Relaxed structures: Pna21 ZnSiN2(010) on F-43m GaP(110)

3 cells of ZnSiN2(010) on 4 of GaP(110), with [100] along [001]; the film is strained by +3.9% and +2.1% in the plane and −1.8% along its normal. The learned potential PET-MAD placed the film on the substrate, for up to three pairs of terminations. DFT then relaxed up to 6 Å on each side of the interface, with the rest of the substrate held and the rest of the film rigid, and the same atoms of each slab alone.

The interface (40 Ga, 72 N, 40 P, 36 Si and 36 Zn atoms), relaxed in r2SCAN+rVV10:
224
Lattice="0 5.4344 0 -15.3709 0 0 0 0 50.4" pbc="T T F"
P -11.534 1.202 7.1
P -7.692 1.202 7.1
P -3.849 1.202 7.1
P -0.006 1.202 7.1
Ga -13.455 2.338 7.7
Ga -9.613 2.338 7.7
Ga -5.77 2.338 7.7
Ga -1.927 2.338 7.7
Ga -11.529 0.001 9.149
Ga -7.686 0.001 9.149
Ga -3.843 0.001 9.149
Ga -0.001 0.001 9.149
P -13.452 4.078 9.235
P -9.609 4.078 9.235
P -5.766 4.078 9.235
P -1.924 4.078 9.235
P -11.529 1.336 11.126
P -7.686 1.336 11.126
P -3.843 1.336 11.126
P -0.001 1.336 11.126
Ga -13.448 2.704 11.164
Ga -9.606 2.704 11.164
Ga -5.763 2.704 11.164
Ga -1.92 2.704 11.164
Ga -11.528 0 13.062
Ga -7.685 0 13.062
Ga -3.843 0 13.062
Ga 0 0 13.062
P -13.45 4.076 13.062
P -9.607 4.076 13.062
P -5.764 4.076 13.062
P -1.921 4.076 13.062
P -11.528 1.359 14.984
P -7.685 1.359 14.984
P -3.843 1.359 14.984
P 0 1.359 14.984
Ga -13.45 2.717 14.984
Ga -9.607 2.717 14.984
Ga -5.764 2.717 14.984
Ga -1.921 2.717 14.984
Ga -11.528 0 16.905
Ga -7.685 0 16.905
Ga -3.843 0 16.905
Ga 0 0 16.905
P -13.45 4.076 16.905
P -9.607 4.076 16.905
P -5.764 4.076 16.905
P -1.921 4.076 16.905
P -11.528 1.359 18.826
P -7.685 1.359 18.826
P -3.843 1.359 18.826
P 0 1.359 18.826
Ga -13.45 2.717 18.826
Ga -9.607 2.717 18.826
Ga -5.764 2.717 18.826
Ga -1.921 2.717 18.826
P -13.465 4.065 20.714
P -9.598 4.064 20.735
Ga -11.527 5.402 20.709
Ga -0.032 5.412 20.72
Ga -3.844 0.047 20.775
P -5.754 4.082 20.795
P -1.945 4.1 20.753
Ga -7.67 5.433 20.792
Ga -13.464 2.545 22.492
P -0.103 1.352 22.621
Ga -9.636 2.615 22.573
P -11.541 1.196 22.65
P -3.785 1.509 22.656
P -7.637 1.368 22.751
Ga -5.718 2.838 22.814
Ga -1.886 2.893 22.76
P -13.656 3.86 24.353
P -9.707 3.825 24.534
Ga -15.075 0.164 24.582
Ga -8.582 0.347 24.643
Ga -3.827 0.258 24.586
Ga -11.736 5.135 24.603
P -5.446 4.103 24.781
P -1.838 4.328 24.813
N -9.294 1.149 26.204
N -14.781 1.253 26.154
N -4.276 1.267 26.215
Si -13.973 2.791 26.334
Si -4.086 2.969 26.294
N -2.22 3.278 26.26
Zn -11.457 1.058 26.407
Zn -6.314 1.084 26.483
Zn -1.367 1.3 26.472
Si -8.906 2.802 26.453
N -7.222 2.878 26.666
N -12.341 2.784 26.759
N -14.917 3.693 27.54
Zn -14.029 0.13 27.756
N -9.762 3.594 27.752
N -4.663 3.672 27.759
Si -1.272 3.821 27.779
Zn -8.972 0.058 27.872
Zn -3.875 0.141 27.869
Si -6.434 3.698 27.939
N -1.793 0.051 28.001
Si -11.524 3.658 27.957
N -12.012 5.358 28.134
N -6.889 5.4 28.091
N -1.763 2.74 29.092
N -6.859 2.703 29.34
Si -6.4 0.999 29.449
Si -1.25 1.043 29.372
N -11.978 2.685 29.376
Zn -8.953 2.818 29.449
Zn -14.054 2.864 29.365
Zn -3.841 2.855 29.413
N -14.873 0.943 29.526
Si -11.518 0.972 29.455
N -9.748 0.902 29.57
N -4.632 0.939 29.567
N -12.324 0.285 30.841
N -7.187 0.287 30.824
N -2.061 0.346 30.756
Si -14.079 0.235 30.934
Si -3.821 0.243 30.942
Zn -1.268 3.845 30.916
Si -8.95 0.22 30.957
Zn -11.501 3.82 30.969
Zn -6.377 3.822 30.966
N -14.581 3.96 31.08
N -9.43 3.958 31.114
N -4.285 3.969 31.1
N -14.561 1.247 32.312
N -9.438 1.247 32.312
N -4.314 1.247 32.312
Zn -11.517 1.102 32.484
Zn -6.394 1.102 32.484
Zn -1.27 1.102 32.484
Si -14.074 2.952 32.471
Si -8.95 2.952 32.471
Si -3.826 2.952 32.471
N -12.309 3.027 32.629
N -7.186 3.027 32.629
N -2.062 3.027 32.629
N -14.871 3.651 33.856
N -9.747 3.651 33.856
N -4.624 3.651 33.856
Zn -14.081 0.143 33.999
Zn -8.957 0.143 33.999
Zn -3.833 0.143 33.999
Si -11.511 3.726 34.014
Si -6.388 3.726 34.014
Si -1.264 3.726 34.014
N -11.998 5.432 34.173
N -6.874 5.432 34.173
N -1.751 5.432 34.173
N -12.003 2.713 35.378
N -6.879 2.713 35.378
N -1.756 2.713 35.378
Si -11.512 1.009 35.539
Si -6.388 1.009 35.539
Si -1.265 1.009 35.539
Zn -14.083 2.859 35.552
Zn -8.959 2.859 35.552
Zn -3.835 2.859 35.552
N -14.872 0.932 35.695
N -9.748 0.932 35.695
N -4.625 0.932 35.695
N -12.31 0.308 36.922
N -7.187 0.308 36.922
N -2.063 0.308 36.922
Si -14.074 0.234 37.08
Si -8.95 0.234 37.08
Si -3.826 0.234 37.08
Zn -11.518 3.819 37.066
Zn -6.395 3.819 37.066
Zn -1.271 3.819 37.066
N -14.561 3.965 37.24
N -9.438 3.965 37.24
N -4.314 3.965 37.24
N -14.561 1.247 38.446
N -9.438 1.247 38.446
N -4.314 1.247 38.446
Zn -11.516 1.104 38.608
Zn -6.392 1.104 38.608
Zn -1.268 1.104 38.608
Si -14.073 2.953 38.611
Si -8.949 2.953 38.611
Si -3.825 2.953 38.611
N -12.311 3.019 38.754
N -7.187 3.019 38.754
N -2.063 3.019 38.754
N -14.872 3.644 39.996
N -9.748 3.644 39.996
N -4.624 3.644 39.996
Zn -14.082 0.131 40.082
Zn -8.958 0.131 40.082
Zn -3.834 0.131 40.082
Si -11.509 3.718 40.137
Si -6.385 3.718 40.137
Si -1.262 3.718 40.137
N -11.991 0 40.278
N -6.867 0 40.278
N -1.743 0 40.278
N -12.012 2.706 41.514
N -6.888 2.706 41.514
N -1.764 2.706 41.514
Si -11.541 1.013 41.679
Si -6.417 1.013 41.679
Si -1.293 1.013 41.679
Zn -14.072 2.806 41.776
Zn -8.949 2.806 41.776
Zn -3.825 2.806 41.776
N -14.902 0.958 41.855
N -9.778 0.958 41.855
N -4.654 0.958 41.855
Si -14.005 5.347 42.871
Si -8.882 5.347 42.871
Si -3.758 5.347 42.871
N -12.369 0.242 42.987
N -7.245 0.242 42.987
N -2.122 0.242 42.987
Zn -11.397 3.939 43.075
Zn -6.274 3.939 43.075
Zn -1.15 3.939 43.075
N -14.638 3.909 43.351
N -9.515 3.909 43.351
N -4.391 3.909 43.351

The strained slab of Pna21 ZnSiN2(010) alone (72 N, 36 Si and 36 Zn atoms), relaxed in r2SCAN+rVV10:
144
Lattice="0 5.4344 0 -15.3709 0 0 0 0 30.24" pbc="T T F"
N -14.645 1.157 6.548
N -9.522 1.157 6.548
N -4.398 1.157 6.548
Zn -11.411 1.182 6.823
Zn -6.287 1.182 6.823
Zn -1.163 1.182 6.823
N -12.382 2.929 6.904
N -7.259 2.929 6.904
N -2.135 2.929 6.904
Si -14.019 2.603 7.011
Si -8.896 2.603 7.011
Si -3.772 2.603 7.011
N -14.916 3.646 8.037
N -9.793 3.646 8.037
N -4.669 3.646 8.037
Zn -14.082 0.058 8.124
Zn -8.959 0.058 8.124
Zn -3.835 0.058 8.124
Si -11.557 3.7 8.211
Si -6.433 3.7 8.211
Si -1.31 3.7 8.211
N -12.029 5.394 8.381
N -6.905 5.393 8.381
N -1.782 5.393 8.381
N -12.005 2.685 9.614
N -6.881 2.685 9.613
N -1.757 2.685 9.613
Si -11.527 0.972 9.757
Si -6.403 0.972 9.757
Si -1.279 0.972 9.757
Zn -14.094 2.817 9.808
Zn -8.971 2.817 9.808
Zn -3.847 2.816 9.808
N -14.891 0.898 9.901
N -9.768 0.898 9.901
N -4.644 0.898 9.901
N -12.331 0.272 11.138
N -7.208 0.271 11.138
N -2.084 0.271 11.138
Si -14.092 0.203 11.283
Si -8.968 0.203 11.283
Si -3.845 0.203 11.283
Zn -11.53 3.79 11.286
Zn -6.406 3.79 11.286
Zn -1.283 3.79 11.286
N -14.577 3.933 11.45
N -9.454 3.933 11.45
N -4.33 3.933 11.45
N -14.578 1.212 12.656
N -9.454 1.212 12.656
N -4.33 1.212 12.656
Zn -11.534 1.067 12.829
Zn -6.41 1.067 12.829
Zn -1.286 1.067 12.829
Si -14.09 2.917 12.815
Si -8.966 2.917 12.815
Si -3.842 2.917 12.815
N -12.325 2.993 12.974
N -7.202 2.993 12.974
N -2.078 2.993 12.974
N -14.887 3.616 14.201
N -9.764 3.616 14.201
N -4.64 3.616 14.201
Zn -14.097 0.108 14.344
Zn -8.973 0.108 14.344
Zn -3.85 0.108 14.344
Si -11.527 3.691 14.359
Si -6.404 3.691 14.359
Si -1.28 3.691 14.359
N -12.014 5.397 14.517
N -6.891 5.397 14.517
N -1.767 5.397 14.517
N -12.019 2.678 15.723
N -6.895 2.678 15.723
N -1.772 2.678 15.723
Si -11.528 0.974 15.884
Si -6.405 0.974 15.884
Si -1.281 0.974 15.884
Zn -14.099 2.824 15.896
Zn -8.975 2.824 15.896
Zn -3.852 2.824 15.896
N -14.888 0.897 16.04
N -9.764 0.897 16.04
N -4.641 0.897 16.04
N -12.326 0.273 17.267
N -7.203 0.273 17.267
N -2.079 0.273 17.267
Si -14.09 0.199 17.425
Si -8.966 0.199 17.425
Si -3.843 0.199 17.425
Zn -11.535 3.784 17.411
Zn -6.411 3.784 17.411
Zn -1.287 3.784 17.411
N -14.578 3.929 17.585
N -9.454 3.929 17.585
N -4.33 3.929 17.585
N -14.578 1.212 18.79
N -9.454 1.212 18.79
N -4.33 1.212 18.79
Zn -11.532 1.069 18.953
Zn -6.408 1.069 18.953
Zn -1.285 1.069 18.953
Si -14.089 2.917 18.955
Si -8.965 2.917 18.955
Si -3.842 2.917 18.955
N -12.327 2.984 19.099
N -7.203 2.984 19.099
N -2.08 2.984 19.099
N -14.888 3.609 20.341
N -9.764 3.609 20.341
N -4.641 3.609 20.341
Zn -14.098 0.096 20.426
Zn -8.974 0.096 20.426
Zn -3.85 0.096 20.426
Si -11.525 3.683 20.482
Si -6.402 3.683 20.482
Si -1.278 3.683 20.482
N -12.007 5.399 20.623
N -6.883 5.399 20.623
N -1.76 5.399 20.623
N -12.028 2.671 21.859
N -6.904 2.671 21.859
N -1.781 2.671 21.859
Si -11.557 0.978 22.024
Si -6.433 0.978 22.024
Si -1.31 0.978 22.024
Zn -14.089 2.771 22.12
Zn -8.965 2.771 22.12
Zn -3.841 2.771 22.12
N -14.918 0.923 22.199
N -9.794 0.923 22.199
N -4.671 0.923 22.199
Si -14.022 5.312 23.216
Si -8.898 5.312 23.216
Si -3.774 5.312 23.216
N -12.385 0.207 23.332
N -7.261 0.207 23.332
N -2.138 0.207 23.332
Zn -11.414 3.904 23.42
Zn -6.29 3.904 23.42
Zn -1.166 3.904 23.42
N -14.655 3.874 23.695
N -9.531 3.874 23.695
N -4.407 3.874 23.695

The interface (40 Ga, 72 N, 40 P, 36 Si and 36 Zn atoms), relaxed in r2SCAN+rVV10:
224
Lattice="0 5.4344 0 -15.3709 0 0 0 0 50.4" pbc="T T F"
P -11.534 1.202 7.043
P -7.692 1.202 7.043
P -3.849 1.202 7.043
P -0.006 1.202 7.043
Ga -13.455 2.338 7.643
Ga -9.613 2.338 7.643
Ga -5.77 2.338 7.643
Ga -1.927 2.338 7.643
Ga -11.529 0.001 9.092
Ga -7.686 0.001 9.092
Ga -3.843 0.001 9.092
Ga -0.001 0.001 9.092
P -13.452 4.078 9.178
P -9.609 4.078 9.178
P -5.766 4.078 9.178
P -1.924 4.078 9.178
P -11.529 1.336 11.069
P -7.686 1.336 11.069
P -3.843 1.336 11.069
P -0.001 1.336 11.069
Ga -13.448 2.704 11.107
Ga -9.606 2.704 11.107
Ga -5.763 2.704 11.107
Ga -1.92 2.704 11.107
Ga -11.528 0 13.005
Ga -7.685 0 13.005
Ga -3.843 0 13.005
Ga 0 0 13.005
P -13.45 4.076 13.005
P -9.607 4.076 13.005
P -5.764 4.076 13.005
P -1.921 4.076 13.005
P -11.528 1.359 14.927
P -7.685 1.359 14.927
P -3.843 1.359 14.927
P 0 1.359 14.927
Ga -13.45 2.717 14.927
Ga -9.607 2.717 14.927
Ga -5.764 2.717 14.927
Ga -1.921 2.717 14.927
Ga -11.528 0 16.848
Ga -7.685 0 16.848
Ga -3.843 0 16.848
Ga 0 0 16.848
P -13.45 4.076 16.848
P -9.607 4.076 16.848
P -5.764 4.076 16.848
P -1.921 4.076 16.848
P -11.528 1.359 18.769
P -7.685 1.359 18.769
P -3.843 1.359 18.769
P 0 1.359 18.769
Ga -13.45 2.717 18.769
Ga -9.607 2.717 18.769
Ga -5.764 2.717 18.769
Ga -1.921 2.717 18.769
P -13.421 4.072 20.646
P -1.938 4.077 20.65
Ga -15.368 5.383 20.636
Ga -3.863 0.011 20.716
Ga -7.691 0.054 20.738
P -9.595 4.095 20.744
P -5.786 4.086 20.711
Ga -11.505 5.434 20.703
P -15.338 1.271 22.517
Ga -13.432 2.626 22.475
Ga -1.863 2.643 22.491
P -3.846 1.387 22.648
P -11.483 1.335 22.67
P -7.746 1.476 22.677
Ga -9.676 2.809 22.725
Ga -5.753 2.814 22.704
P -13.458 3.906 24.351
P -1.787 3.916 24.39
Ga -15.335 5.354 24.452
Ga -3.477 5.409 24.5
Ga -11.947 0.117 24.647
Ga -7.655 0.08 24.557
P -5.744 4.278 24.566
P -9.763 4.12 24.851
N -2.72 0.874 26.193
N -12.764 0.965 26.218
N -7.716 1.189 26.198
Zn -12.553 2.914 26.226
Zn -1.711 2.684 26.325
Zn -6.724 2.955 26.257
Si -14.562 0.969 26.404
N -9.95 3.039 26.375
Si -9.322 1.382 26.598
N -15.12 2.547 26.781
Si -4.202 1.132 26.874
N -4.88 2.615 26.852
N -9.972 0.229 27.69
Zn -1.725 0.041 27.777
N -15.076 5.365 27.775
Zn -12.111 0.21 27.904
Zn -6.908 0.241 27.869
Si -9.447 3.961 27.882
N -4.901 5.38 27.854
Si -14.635 3.677 27.964
Si -4.325 3.715 28.026
N -7.715 3.774 28.035
N -2.579 3.643 28.095
N -12.854 3.715 28.06
N -10.276 3.171 29.199
Zn -14.642 1.127 29.413
Si -12.049 3.032 29.417
N -5.164 3.096 29.433
N -0.027 3.059 29.415
Zn -9.472 1.283 29.507
Si -1.78 2.977 29.487
Si -6.922 3.055 29.456
Zn -4.335 1.2 29.568
N -12.503 1.325 29.606
N -7.418 1.345 29.597
N -2.282 1.269 29.602
N -12.493 4.038 30.812
N -2.289 4.017 30.845
N -7.44 4.057 30.818
Si -12.047 0.316 30.972
Si -6.933 0.318 30.975
Si -1.789 0.281 30.982
Zn -14.592 3.897 31.022
Zn -9.497 3.914 30.988
Zn -4.342 3.914 31.048
N -10.277 0.403 31.124
N -5.182 0.377 31.164
N -0.032 0.369 31.151
N -12.843 1.008 32.369
N -7.719 1.008 32.369
N -2.595 1.008 32.369
Si -14.606 1.083 32.527
Si -9.483 1.083 32.527
Si -4.359 1.083 32.527
Zn -12.052 2.934 32.512
Zn -6.929 2.934 32.512
Zn -1.805 2.934 32.512
N -15.093 2.789 32.685
N -9.97 2.789 32.685
N -4.846 2.789 32.685
N -15.098 0.07 33.891
N -9.974 0.07 33.891
N -4.851 0.07 33.891
Zn -12.054 0.216 34.065
Zn -6.931 0.216 34.065
Zn -1.807 0.216 34.065
Si -14.607 3.801 34.052
Si -9.484 3.801 34.052
Si -4.36 3.801 34.052
N -12.843 3.723 34.208
N -7.72 3.723 34.208
N -2.596 3.723 34.208
N -10.282 3.1 35.435
N -5.158 3.1 35.435
N -0.035 3.1 35.435
Zn -14.614 1.176 35.579
Zn -9.49 1.176 35.579
Zn -4.367 1.176 35.579
Si -12.045 3.025 35.593
Si -6.922 3.025 35.593
Si -1.798 3.025 35.593
N -12.533 1.321 35.753
N -7.409 1.321 35.753
N -2.286 1.321 35.753
N -12.533 4.039 36.958
N -7.409 4.039 36.958
N -2.286 4.039 36.958
Si -12.045 0.309 37.117
Si -6.921 0.309 37.117
Si -1.798 0.309 37.117
Zn -14.613 3.894 37.131
Zn -9.489 3.894 37.131
Zn -4.365 3.894 37.131
N -10.281 0.385 37.276
N -5.157 0.385 37.276
N -0.033 0.385 37.276
N -12.843 1.008 38.503
N -7.719 1.008 38.503
N -2.595 1.008 38.503
Zn -12.042 2.927 38.633
Zn -6.919 2.927 38.633
Zn -1.795 2.927 38.633
Si -14.607 1.082 38.664
Si -9.483 1.082 38.664
Si -4.359 1.082 38.664
N -15.09 2.787 38.809
N -9.966 2.787 38.809
N -4.842 2.787 38.809
N -15.087 0.076 40.033
N -9.963 0.076 40.033
N -4.839 0.076 40.033
Zn -12.038 0.189 40.145
Zn -6.914 0.189 40.145
Zn -1.791 0.189 40.145
Si -14.599 3.803 40.169
Si -9.475 3.803 40.169
Si -4.351 3.803 40.169
N -12.833 3.703 40.32
N -7.71 3.703 40.32
N -2.586 3.703 40.32
N -10.27 3.116 41.573
N -5.146 3.116 41.573
N -0.023 3.116 41.573
Si -12.027 3.036 41.742
Si -6.903 3.036 41.742
Si -1.78 3.036 41.742
Zn -14.586 1.256 41.818
Zn -9.462 1.256 41.818
Zn -4.339 1.256 41.818
N -12.55 1.351 41.927
N -7.427 1.351 41.927
N -2.303 1.351 41.927
Si -11.816 0.157 42.928
Si -6.693 0.157 42.928
Si -1.569 0.157 42.928
N -12.559 4.076 43.031
N -7.436 4.076 43.031
N -2.312 4.076 43.031
Zn -14.482 4.184 43.089
Zn -9.358 4.184 43.089
Zn -4.234 4.184 43.089
N -10.269 0.387 43.398
N -5.146 0.387 43.398
N -0.022 0.387 43.398

The strained slab of Pna21 ZnSiN2(010) alone (72 N, 36 Si and 36 Zn atoms), relaxed in r2SCAN+rVV10:
144
Lattice="0 5.4344 0 -15.3709 0 0 0 0 30.24" pbc="T T F"
N -12.822 1.017 6.547
N -7.698 1.017 6.547
N -2.574 1.017 6.547
Zn -11.929 2.672 6.845
Zn -6.805 2.672 6.845
Zn -1.681 2.672 6.845
N -15.118 2.753 6.913
N -9.994 2.753 6.913
N -4.87 2.753 6.913
Si -14.376 1.238 6.997
Si -9.253 1.238 6.997
Si -4.129 1.238 6.997
N -15.109 0.049 8.009
N -9.986 0.049 8.009
N -4.862 0.049 8.009
Zn -12.02 0.144 8.12
Zn -6.897 0.144 8.12
Zn -1.773 0.144 8.12
Si -14.59 3.799 8.195
Si -9.467 3.799 8.195
Si -4.343 3.799 8.195
N -12.835 3.723 8.371
N -7.711 3.723 8.371
N -2.588 3.723 8.371
N -10.271 3.135 9.62
N -5.148 3.135 9.62
N -0.024 3.135 9.62
Zn -14.596 1.222 9.793
Zn -9.472 1.222 9.793
Zn -4.348 1.222 9.793
Si -12.035 3.037 9.77
Si -6.912 3.037 9.77
Si -1.788 3.037 9.77
N -12.521 1.331 9.91
N -7.398 1.331 9.91
N -2.274 1.331 9.91
N -12.527 4.054 11.131
N -7.403 4.054 11.131
N -2.28 4.054 11.131
Si -12.042 0.324 11.274
Si -6.918 0.324 11.274
Si -1.795 0.324 11.275
Zn -14.6 3.916 11.303
Zn -9.476 3.916 11.303
Zn -4.352 3.916 11.303
N -10.279 0.398 11.437
N -5.156 0.398 11.437
N -0.032 0.398 11.437
N -12.838 1.021 12.666
N -7.714 1.021 12.666
N -2.591 1.021 12.666
Si -14.602 1.096 12.825
Si -9.478 1.096 12.825
Si -4.354 1.096 12.825
Zn -12.048 2.947 12.81
Zn -6.924 2.947 12.81
Zn -1.8 2.947 12.81
N -15.088 2.801 12.983
N -9.965 2.801 12.983
N -4.841 2.801 12.983
N -15.093 0.083 14.189
N -9.97 0.083 14.189
N -4.846 0.083 14.189
Si -14.602 3.813 14.35
Si -9.479 3.813 14.35
Si -4.355 3.813 14.35
Zn -12.049 0.228 14.362
Zn -6.926 0.228 14.362
Zn -1.802 0.228 14.362
N -12.839 3.736 14.506
N -7.715 3.736 14.506
N -2.591 3.736 14.506
N -10.277 3.112 15.733
N -5.153 3.112 15.733
N -0.03 3.112 15.733
Zn -14.609 1.189 15.877
Zn -9.485 1.189 15.877
Zn -4.362 1.189 15.877
Si -12.04 3.038 15.891
Si -6.917 3.038 15.891
Si -1.793 3.038 15.891
N -12.528 1.334 16.051
N -7.404 1.334 16.051
N -2.281 1.334 16.051
N -12.528 4.051 17.256
N -7.404 4.051 17.256
N -2.281 4.051 17.256
Si -12.04 0.321 17.415
Si -6.917 0.321 17.415
Si -1.793 0.321 17.415
Zn -14.608 3.907 17.429
Zn -9.484 3.907 17.429
Zn -4.361 3.907 17.429
N -10.276 0.397 17.573
N -5.152 0.397 17.573
N -0.029 0.397 17.573
N -12.838 1.021 18.8
N -7.714 1.021 18.8
N -2.591 1.021 18.8
Zn -12.038 2.94 18.931
Zn -6.914 2.94 18.931
Zn -1.79 2.94 18.931
Si -14.602 1.095 18.962
Si -9.478 1.095 18.962
Si -4.354 1.095 18.962
N -15.085 2.8 19.107
N -9.961 2.8 19.107
N -4.838 2.8 19.107
N -15.082 0.088 20.331
N -9.958 0.088 20.331
N -4.835 0.088 20.331
Zn -12.033 0.202 20.443
Zn -6.909 0.202 20.443
Zn -1.786 0.202 20.443
Si -14.594 3.815 20.466
Si -9.47 3.815 20.466
Si -4.346 3.815 20.466
N -12.828 3.715 20.618
N -7.705 3.715 20.618
N -2.581 3.715 20.618
N -10.265 3.129 21.871
N -5.142 3.129 21.871
N -0.018 3.129 21.871
Si -12.022 3.048 22.04
Si -6.899 3.048 22.04
Si -1.775 3.048 22.04
Zn -14.581 1.269 22.116
Zn -9.458 1.269 22.116
Zn -4.334 1.269 22.116
N -12.546 1.363 22.225
N -7.422 1.363 22.225
N -2.298 1.363 22.225
Si -11.811 0.17 23.226
Si -6.688 0.17 23.226
Si -1.564 0.17 23.226
N -12.554 4.089 23.329
N -7.431 4.089 23.329
N -2.307 4.089 23.329
Zn -14.477 4.197 23.387
Zn -9.353 4.197 23.387
Zn -4.229 4.197 23.387
N -10.265 0.4 23.695
N -5.141 0.4 23.695
N -0.017 0.4 23.695
